V4Zr (I4/m)

This crystal was modelled from Ta4Nb (I4/m; itself a constructed crystal) by replacing Nb by Zr, then replacing Ta by V.

How was it computed?
Structure relaxed by r2SCAN in the program VASP. Relaxed separately: PBEsol (VASP), the machine-learned potential PET-OMat-S and SG4 (VASP).

Computing times, on virtual CPUs of a shared Intel Xeon server
Method | k-points | One run
r2SCAN (VASP) | 11×11×11 | not given
r2SCAN (GPAW) | 11×11×11 | 6.2 min on 8 CPUs
PBEsol (VASP) | 11×11×11 | not given
SG4 (VASP) | 11×11×11 | not given
LAK (VASP) | 11×11×11 | not given
PET-OMat-S | n/a | under 1 s on 1 CPU
PBEsol+DMFT (w2dynamics) | 12×12×12 | not given
One run is the wall time to compute the 5-atom cell from scratch, at fixed geometry with those k-points, plus any analysis of its bands, orbitals and charges, which differs between methods. DMFT's k-points and times are for primitive cells, which can have fewer atoms, and one run covers its bands and all the iterations of its loop.

SG4 is a GGA for solids, built on the semiclassical atom's expansion to fourth order. The density of states is a broadened average over interpolated bands, and can be 20% or more from the value at the Fermi level itself.

Where are the atoms?
The crystal is tetragonal, I4/m (No. 87), with a = 7.061 Å, c = 3.061 Å. Its sites are Zr 2a (0, 0, 0); V 8h (0.174, 0.391, 0).

What is known of its stability?
At 0 K, PET-OMat-S finds no imaginary vibration in a supercell of 40 atoms. In r2SCAN it is unstable against its elements.

What does the calculation predict?
Formation energy (eV/atom): r2SCAN gives 0.140, PBEsol gives 0.128, PET-OMat-S gives 0.119, SG4 gives 0.128
Volume per atom (Å³): r2SCAN gives 15.26, PBEsol gives 14.78, PET-OMat-S gives 15.41, SG4 gives 14.87
Bulk modulus (GPa): PET-OMat-S gives 131
Density of states at E_F (states/eV per atom): r2SCAN gives 1.50, PBEsol gives 1.60, SG4 gives 1.61

It has no band gap in r2SCAN, and the states at the Fermi level are mainly V d. Dynamical mean-field theory (PBEsol+DMFT in w2dynamics; U = 4.9 eV and J = 0.64 eV on V d) describes the paramagnet at 600 K. Such results depend on U and J. The paramagnet is a Fermi liquid. It has a mass enhancement of 1.4 and no large unscreened d moment.